Relaxed structures: amorphous Zr39Hf35Ti17La9 oxide

A learned potential made each cell by melting and quenching, and DFT then relaxed it at 0 K.

A cell of the glass, with its volume free (Hf12La2O65Ti6Zr13), relaxed in r2SCAN+rVV10:
98
Lattice="10.6792 0 0 0 10.6792 0 0 0 10.6792" pbc="T T T"
O 1.457 3.874 0.095
O 9.832 9.031 0.231
O 5.506 4.517 0.315
Hf 1.219 9.061 0.342
O 3.654 2.452 0.438
O 8.703 0.915 0.484
O 5.136 0.387 0.574
O 9.262 6.567 0.661
O 7.218 8.711 0.705
Zr 4.495 6.258 0.812
O 6.412 2.348 1.545
O 4.74 8.229 1.591
O 8.347 4.186 1.669
Hf 8.944 10.035 1.762
O 2.994 5.677 1.918
Zr 1.904 4.011 2.039
O 1.714 8.072 1.99
Ti 6.372 4.188 2.077
Zr 4.496 1.623 2.221
O 6.224 6.177 2.171
O 0.12 10.307 2.277
O 3.028 0.044 2.381
O 0.181 2.387 2.505
O 0.301 5.004 2.712
O 4.661 3.748 2.765
Hf 6.583 8.228 2.778
O 8.632 8.27 2.855
Hf 3.284 8.803 3.035
O 7.348 10.475 2.975
O 2.672 2.372 3.092
Hf 1.329 0.856 3.343
Zr 9.515 3.687 3.324
La 10.604 7.266 3.503
O 6.85 4.066 3.938
O 5.165 9.359 3.853
O 5.357 1.56 4.028
O 1.648 9.502 4.288
O 8.942 5.454 4.435
O 8.738 2.114 4.501
Hf 7.159 0.847 4.649
O 3.536 7.535 4.608
O 6.603 7.436 4.679
Hf 4.821 3.48 4.802
Ti 7.017 5.675 4.997
O 2.964 4.386 5.067
O 0.891 6.064 5.286
O 1.052 1.103 5.357
O 0.157 3.542 5.381
O 5.344 5.265 5.623
Zr 5.074 8.661 5.823
O 8.65 10.636 5.795
O 3.663 2.179 5.959
Zr 2.777 6.213 5.956
O 9.638 7.632 5.969
Ti 1.732 9.825 6.105
O 6.277 2.439 6.242
Hf 9.886 5.289 6.25
Hf 9.834 1.641 6.342
O 3.569 10.135 6.275
O 6.17 10.515 6.281
Zr 1.904 3.055 6.453
O 1.706 8.083 6.737
O 7.632 5.521 6.776
O 9.063 3.515 7.016
O 4.3 7.189 7.101
Zr 4.759 1.079 7.221
O 6.624 8.286 7.248
O 0.199 10.025 7.171
Ti 10.535 8.07 7.39
O 2.148 4.77 7.615
Hf 7.885 9.945 7.579
O 0.565 2.193 7.741
Zr 7.234 3.368 7.794
O 10.595 6.217 7.906
O 8.524 1.243 8.029
Zr 6.012 6.509 8.025
O 5.519 4.534 8.211
O 3.187 2.155 8.507
O 9.009 8.542 8.547
O 4.351 10.415 8.719
O 5.736 2.114 8.86
O 6.859 10.274 9.323
Zr 1.253 5.54 9.409
Hf 4.187 3.718 9.534
O 7.659 6.237 9.469
O 7.854 3.257 9.809
O 10.059 4.571 9.76
O 5.276 7.302 9.768
O 1.159 7.48 9.831
La 10.345 2.158 9.88
O 3.338 5.484 9.871
Hf 3.173 0.742 10.059
Ti 8.511 7.836 10.3
Zr 5.254 9.246 10.25
O 1.243 0.422 10.359
Zr 6.916 1.443 10.451
Ti 8.564 5.002 10.586
O 3.164 9.383 10.571

A cell of the glass, with its volume free (Hf12La4O66Ti5Zr13), relaxed in r2SCAN+rVV10:
100
Lattice="10.925 0 0 0 10.925 0 0 0 10.925" pbc="T T T"
O 5.838 9.053 0.019
O 3.933 6.168 0.078
Zr 7.278 3.885 0.232
O 8.006 5.963 0.255
O 5.541 2.702 0.433
La 8.635 0.544 0.54
O 0.923 3.134 0.625
La 0.167 7.985 0.629
O 8.964 2.827 0.737
O 3.844 0.401 0.969
O 1.656 9.767 1.066
O 1.613 5.968 1.257
O 6.369 0.087 1.433
O 9.984 10.018 1.55
O 6.358 7.207 1.776
O 3.172 3.637 1.986
O 4.141 8.481 2.044
Ti 5.916 9.174 1.968
Zr 4.367 2.091 2.122
Hf 0.99 4.291 2.322
O 7.39 4.311 2.285
Hf 8.188 6.261 2.291
O 9.929 4.946 2.444
La 3.959 5.934 2.458
O 9.566 7.665 2.637
Zr 2.855 10.002 2.56
O 2.749 1.078 3.059
O 8.301 1.358 3.103
O 7.438 9.478 3.171
O 0.108 2.776 3.417
Zr 8.966 3.259 3.376
Zr 9.512 9.612 3.428
O 5.005 10.168 3.579
O 2.088 5.302 3.708
O 5.406 1.898 3.814
O 0.479 10.658 3.985
Hf 6.799 0.384 4.25
O 5.139 4.589 4.194
O 7.563 6.391 4.296
O 2.507 8.767 4.317
Zr 1.438 1.637 4.55
O 4.161 6.877 4.683
Hf 4.64 8.863 5.126
O 8.681 10.691 5.14
O 8.828 4.17 5.187
Ti 5.937 5.918 5.164
O 0.113 6.1 5.172
O 10.209 8.594 5.194
O 2.868 2.877 5.345
Hf 2.019 6.49 5.318
Hf 9.224 6.466 5.608
Hf 1.096 9.591 5.647
Zr 5.086 3.009 5.662
O 7.04 2.018 5.766
O 2.28 0.246 5.909
O 6.261 10.054 5.881
O 0.416 2.28 6.189
O 5.841 7.526 6.18
O 6.361 4.703 6.422
Ti 9.133 9.7 6.575
O 4.904 1.188 6.658
O 8.352 8.004 6.708
O 1.57 7.973 6.787
O 3.775 9.283 6.819
O 2.332 5.43 6.884
O 10.767 10.516 7.112
Zr 1.988 3.506 7.235
Zr 8.116 3.693 7.176
O 4.06 3.519 7.42
O 9.075 5.585 7.398
Hf 6.788 0.896 7.638
O 8.87 1.799 7.553
Zr 3.457 0.309 7.657
Zr 6.475 8.619 7.737
Ti 10.705 1.493 7.793
O 7.983 10.144 7.943
O 1.837 1.502 8.229
O 6.43 2.859 8.212
O 0.099 3.421 8.274
Hf 2.872 8.162 8.368
O 5.442 10.366 8.505
O 4.757 7.65 8.81
O 7.241 7.281 9.055
O 2.627 9.931 9.144
Hf 4.704 3.395 9.294
Hf 9.06 6.31 9.346
O 8.494 4.104 9.385
O 4.1 1.433 9.469
O 2.744 4.105 9.488
O 1.792 7.148 9.683
O 7.08 0.958 9.793
O 10.513 1.294 9.754
O 9.822 8.044 9.776
O 5.885 4.912 9.984
Zr 10.382 3.461 10.196
O 10.74 5.457 10.244
Hf 5.415 0.131 10.5
Ti 2.251 5.613 10.481
Zr 5.819 6.961 10.489
La 1.814 0.865 10.604

A cell of the glass, with its volume free (Hf11La4O66Ti6Zr13), relaxed in r2SCAN+rVV10:
100
Lattice="10.8461 0 0 0 10.8461 0 0 0 10.8461" pbc="T T T"
Zr 10.339 0.935 0.121
Hf 9.868 8.538 0.186
Zr 6.705 8.72 0.235
O 10.786 3.017 0.275
Ti 5.148 5.72 0.347
O 1.403 5.497 0.353
O 2.284 8.041 0.422
O 8.514 10.12 0.439
O 7.928 3.116 0.947
O 0.251 9.973 1
O 8.264 7.667 1.147
O 5.154 7.776 1.282
O 9.796 5.183 1.387
O 3.057 2.91 1.459
O 3.531 10.542 1.553
O 6.556 5.631 1.791
O 6.234 9.88 1.842
La 7.295 0.985 1.944
O 3.909 5.713 1.89
Hf 2.008 6.516 1.944
O 10.814 7.634 1.943
O 9.635 1.461 2.041
Ti 9.451 3.467 1.976
Hf 8.395 6.193 2.553
Zr 3.234 1.482 2.656
Zr 4.549 9.076 2.662
Hf 0.589 9.276 2.931
O 5.226 1.517 3.001
O 2.495 8.436 3.034
O 1.424 0.424 3.192
Ti 5.331 5.957 3.246
O 8.425 4.194 3.3
O 0.102 3.108 3.356
Ti 10.725 1.252 3.646
O 1.603 5.541 3.572
O 9.812 10.385 3.689
O 7.012 6.752 4.085
O 5.345 4.621 4.272
O 9.651 6.233 4.297
O 4.647 7.519 4.258
O 7.447 0.922 4.493
O 5.259 9.959 4.487
O 3.309 1.76 4.724
Hf 0.195 4.69 4.69
O 0.552 8.514 4.797
Hf 5.456 1.163 4.98
O 8.297 8.697 5.228
O 10.463 1.215 5.447
Zr 6.266 8.368 5.545
La 7.42 4.79 5.576
La 2.637 8.095 5.564
Zr 8.756 10.718 5.59
O 9.504 3.827 5.826
Zr 9.942 7.572 5.819
O 5.992 2.838 6.083
O 1.275 3.372 6.128
O 0.932 6.076 6.085
Hf 2.561 1.475 6.576
O 1.995 10.318 6.573
O 4.446 0.719 6.721
O 4.627 8.675 6.911
O 10.104 9.44 6.965
O 6.947 10.116 7.01
O 9.127 6.317 7.127
O 6.517 7.01 7.096
Hf 10.217 2.553 7.152
Zr 2.336 4.892 7.169
O 4.397 5.214 7.23
O 8.827 1.083 7.328
Ti 5.36 3.393 7.672
O 3.356 3.008 7.769
O 2.635 6.97 7.75
O 0.907 1.349 7.933
Ti 0.637 10.235 7.891
O 6.885 4.516 8.042
Hf 4.974 10.321 8.247
Zr 4.707 7.017 8.293
Zr 7.928 6.539 8.668
O 6.039 2.161 8.8
O 9.602 3.518 8.776
O 1.289 4.793 8.84
Zr 8.205 10.585 8.85
O 1.476 9.062 9.027
O 3.574 0.504 9.267
O 8.287 8.435 9.39
O 4.193 8.82 9.443
O 10.204 10.378 9.404
Hf 1.825 6.958 9.66
O 6.369 10.299 9.724
Zr 7.531 3.306 9.771
O 10.578 6.969 9.822
O 3.717 6.033 9.917
O 6.15 6.9 9.864
O 8.477 1.439 9.973
O 8.416 5.249 10.091
La 2.552 2.885 10.17
Hf 10.441 4.833 10.231
O 5.596 4.157 10.51
Zr 2.67 10.021 10.545
O 1.507 0.904 10.675

A cell of the glass, with its volume free (Hf12La2O65Ti6Zr13), relaxed in r2SCAN+rVV10:
98
Lattice="10.543 0 0 0 10.543 0 0 0 10.543" pbc="T T T"
Ti 3.459 6.927 0.013
O 7.835 8.109 0.198
O 10.015 4.743 0.309
Ti 7.488 9.839 0.269
O 4.615 5.611 0.633
O 7.606 5.508 0.769
O 3.042 3.389 0.892
O 6.082 3.304 0.981
Hf 6.284 6.926 1.041
O 1.838 7.456 1.045
Hf 1.712 9.543 1.077
O 5.774 10.09 1.113
O 8.493 2.925 1.564
O 0.71 3.293 1.867
O 4.48 7.748 1.866
O 10.526 9.237 2.03
O 2.053 0.733 2.064
La 10.095 1.303 2.147
O 9.667 6.78 2.121
O 8.104 10.149 2.067
Hf 9.52 4.607 2.338
Hf 3.084 2.437 2.595
Zr 1.083 7.065 2.919
O 7.06 7.578 2.892
O 4.934 1.528 2.951
Zr 6.328 3.281 3.024
O 4.454 4.058 3.03
Zr 6.315 0.041 3.125
Hf 8.889 8.468 3.181
O 2.407 8.879 3.272
O 7.705 4.823 3.402
O 2.855 6.36 3.639
Ti 4.066 7.897 3.564
O 0.342 5.316 3.65
O 7.345 1.689 3.878
O 9.709 3.004 4.009
O 2.273 3.46 4.06
O 5.059 9.472 4.257
O 0.139 8.094 4.4
O 0.022 0.514 4.466
O 5.067 6.621 4.529
O 8.121 9.898 4.594
Hf 3.721 4.875 4.755
Hf 6.958 6.09 4.755
Zr 1.55 9.843 4.969
O 5.798 4.13 5.051
O 8.435 7.449 5.145
Hf 0.608 3.999 5.193
Zr 8.943 1.511 5.321
O 2.961 0.753 5.524
O 1.475 5.894 5.948
O 9.595 5.121 6.21
O 3.094 8.782 6.151
Zr 4.676 10.221 6.245
Hf 10.333 7.107 6.303
O 2.338 3.676 6.393
O 6.641 0.323 6.546
O 10.359 2.573 6.464
Zr 7.855 9.09 6.491
O 0.631 9.042 6.604
O 7.766 2.831 6.732
O 6.752 5.811 6.74
O 4.145 5.389 6.768
O 5.936 8.445 6.79
O 4.776 2.191 6.961
Hf 6 3.862 7.105
O 9.077 0.266 7.236
Zr 2.829 2.005 7.334
Ti 9.423 3.895 7.662
O 8.906 7.845 7.684
Zr 2.268 5.377 7.842
O 1.433 0.562 7.891
Zr 5.327 6.827 7.899
O 0.882 7.077 8.141
Hf 2.087 8.931 8.05
O 3.879 10.254 8.12
Zr 7.511 1.216 8.258
O 0.517 4.318 8.449
O 3.341 7.222 8.486
O 8.384 4.977 8.729
O 5.421 4.942 8.829
O 2.936 3.395 8.861
Ti 10.499 0.609 9.018
O 9.091 2.46 8.987
O 6.434 2.765 9.059
O 6.428 10.276 9.212
O 0.666 9.491 9.724
O 5.413 7.585 9.829
La 9.708 6.856 9.86
O 8.781 0.246 9.958
O 2.269 5.563 10.018
Ti 4.676 10.344 9.96
O 4.285 1.447 10.198
Hf 4.622 3.615 10.181
O 0.696 1.649 10.265
Zr 7.858 3.749 10.342
O 3.247 9.13 10.331
Zr 1.239 3.692 10.459

A cell of the glass, with its volume free (Hf12La4O66Ti5Zr13), relaxed in r2SCAN+rVV10:
100
Lattice="10.81 0 0 0 10.81 0 0 0 10.81" pbc="T T T"
Hf 5.115 4.751 0.144
O 0.933 9.478 0.079
O 9.311 10.673 0.248
O 7.827 2.139 0.324
O 10.293 4.088 0.471
Zr 9.939 2.137 0.661
O 3.874 6.308 0.693
O 9.589 7.345 0.833
O 3.074 3.829 0.944
La 7.047 7.659 1.02
Ti 2.341 2.038 1.066
O 5.448 0.764 1.212
La 2.972 8.675 1.165
Hf 7.499 0.326 1.477
O 1.419 5.993 1.519
Zr 10.138 9.104 1.456
O 8.05 5.267 1.948
Zr 10.162 5.589 1.883
O 5.21 8.766 1.955
O 2.875 0.561 2.07
O 0.862 2.117 2.195
O 9.078 1.382 2.348
O 5.288 4.944 2.254
O 8.27 9.387 2.296
Hf 3.15 5.449 2.545
O 0.83 9.523 2.822
Ti 4.865 0.731 3.042
O 4.359 2.417 3.127
Ti 6.883 5.09 3.25
O 3.212 7.33 3.306
O 6.747 0.728 3.374
O 6.697 7.043 3.384
O 9.94 7.439 3.37
Zr 1.329 0.641 3.644
O 10.487 4.669 3.594
Hf 4.966 8.306 3.882
O 7.196 3.379 3.966
O 4.076 10.12 4.049
Hf 8.422 1.76 4.217
O 2.725 4.494 4.179
O 10.408 1.164 4.507
Zr 0.603 8.278 4.582
Hf 8.259 7.766 4.697
O 8.196 5.624 4.947
Hf 3.862 3.086 4.957
O 6.645 9.067 4.962
O 2.339 1.653 5.084
O 5.425 4.495 5.213
O 1.59 9.992 5.326
O 4.859 1.278 5.55
Hf 10.237 4.961 5.552
O 4.976 7.135 5.616
O 9.823 8.802 5.594
O 8.933 3.246 5.703
O 0.648 6.627 5.717
O 8.101 0.73 5.891
Ti 7.166 4.087 5.922
Zr 3.098 0.146 6.425
O 7.703 7.429 6.644
Ti 6.128 8.39 6.672
La 10.456 1.462 6.785
Zr 6.334 0.729 6.86
O 3.641 3.706 6.927
O 0.305 3.76 6.931
O 4.546 9.546 6.878
Zr 4.494 5.653 6.959
O 6.872 2.716 7.211
O 6.518 5.134 7.359
O 2.891 6.769 7.403
O 9.519 5.784 7.453
O 7.032 9.72 7.639
O 1.928 1.334 7.807
La 0.233 7.723 7.942
O 2.14 9.552 7.93
O 4.524 1.085 8.11
O 5.494 7.325 8.187
Hf 7.682 6.344 8.487
Hf 3.659 8.305 8.471
O 10.351 10.357 8.471
Zr 3.359 2.857 8.733
Zr 10.425 4.303 8.808
O 7.015 0.883 8.935
O 9.539 2.349 9.044
O 8.597 8.047 9.205
Zr 8.378 10.032 9.207
Hf 7.472 2.857 9.274
O 8.404 4.635 9.336
O 3.935 4.917 9.253
O 1.625 3.78 9.35
Zr 1.347 10.795 9.431
O 0.356 6.066 9.5
O 5.457 2.945 9.933
O 2.42 7.556 9.856
Hf 5.19 0.467 10.034
O 4.135 9.595 10.014
O 3.238 1.318 10.291
Zr 2.158 5.581 10.329
O 6.493 5.962 10.263
O 0.871 1.528 10.648
O 6.859 9.89 10.67

A cell of the glass, with its volume free (Hf12La2O67Ti6Zr14), relaxed in r2SCAN+rVV10:
101
Lattice="10.7945 0 0 0 10.7945 0 0 0 10.7945" pbc="T T T"
Ti 1.314 0.891 0.108
O 9.289 3.108 0.112
O 6.604 2.242 0.296
O 1.07 4.586 0.531
O 7.848 10.688 0.478
O 2.703 6.623 0.665
O 2.887 1.474 0.804
Zr 9.858 9.661 0.766
O 9.737 5.951 0.899
O 3.659 9.134 1.11
La 5.214 0.249 1.244
O 3.63 3.944 1.239
O 1.038 10.239 1.245
O 0.38 7.909 1.583
Hf 10.346 3.779 1.672
Zr 5.884 3.799 1.768
O 7.9 4.429 1.821
O 0.763 2.138 1.915
O 8.539 8.647 2.007
Ti 3.121 5.62 2.2
O 9.533 0.193 2.378
Zr 2.195 8.993 2.555
O 4.861 2.204 2.692
Hf 2.81 2.338 2.652
O 4.917 5.433 2.82
Hf 9.504 7.02 2.781
O 3.135 0.205 3.064
O 10.36 5.148 3.226
O 6.569 0.047 3.285
O 9.467 2.776 3.322
O 2.16 4.363 3.319
O 2.296 6.89 3.278
Ti 8.169 10.094 3.318
Hf 10.663 1.229 3.774
O 6.594 3.669 3.791
O 7.926 6.273 3.812
O 0.751 10.049 4.044
Hf 8.531 4.318 4.277
O 1.848 1.838 4.407
O 10.696 7.407 4.386
O 8.301 8.659 4.545
O 3.277 8.969 4.455
Ti 5.603 5.091 4.624
Zr 1.088 5.636 4.692
O 9.199 0.105 4.806
Zr 2.464 0.005 5.118
La 5.874 1.701 5.117
O 5.295 6.833 5.155
O 4.505 4.01 5.472
Hf 10.164 9.095 5.523
O 9.916 5.008 5.689
Zr 7.267 7.31 5.746
O 10.62 1.75 5.784
O 7.207 5.157 5.82
O 8.071 2.839 5.896
O 4.164 0.277 6.125
O 2.781 6.416 6.104
Zr 3.858 8.129 6.127
O 1.5 4.244 6.16
O 1.282 8.852 6.335
O 7.238 0.235 6.35
O 5.858 8.685 6.618
Hf 8.908 1.236 6.828
O 9.165 7.713 6.768
Hf 3.319 4.707 7.104
O 1.725 0.567 7.187
Zr 0.975 2.575 7.21
O 10.045 10.239 7.326
O 3.048 2.72 7.421
Zr 8.854 4.639 7.367
O 5.497 1.527 7.748
O 7.153 6.582 7.755
O 3.35 9.258 7.833
O 9.875 2.955 7.887
Zr 6.256 10.214 7.899
Zr 3.547 0.891 8.24
O 5.072 4.585 8.228
Zr 1.021 9.534 8.175
O 7.795 1.384 8.771
Hf 8.671 7.68 8.769
O 7.54 4.174 8.879
O 2.34 5.044 8.86
O 7.648 9.338 8.854
O 9.666 5.745 8.988
Ti 5.986 6.005 9.129
Hf 6.024 2.843 9.157
O 4.75 7.265 9.208
O 1.748 7.889 9.346
O 1.371 2.248 9.447
O 4.875 10.351 9.576
O 4.171 2.371 9.733
O 2.192 10.527 9.658
O 10.212 8.463 9.854
Hf 3.532 8.669 9.907
Zr 2.625 3.658 10.216
O 7.455 6.805 10.204
O 10.202 0.572 10.372
Ti 8.442 1.373 10.486
O 6.006 4.785 10.71
Hf 8.228 4.983 10.676
Zr 0.766 6.626 10.695
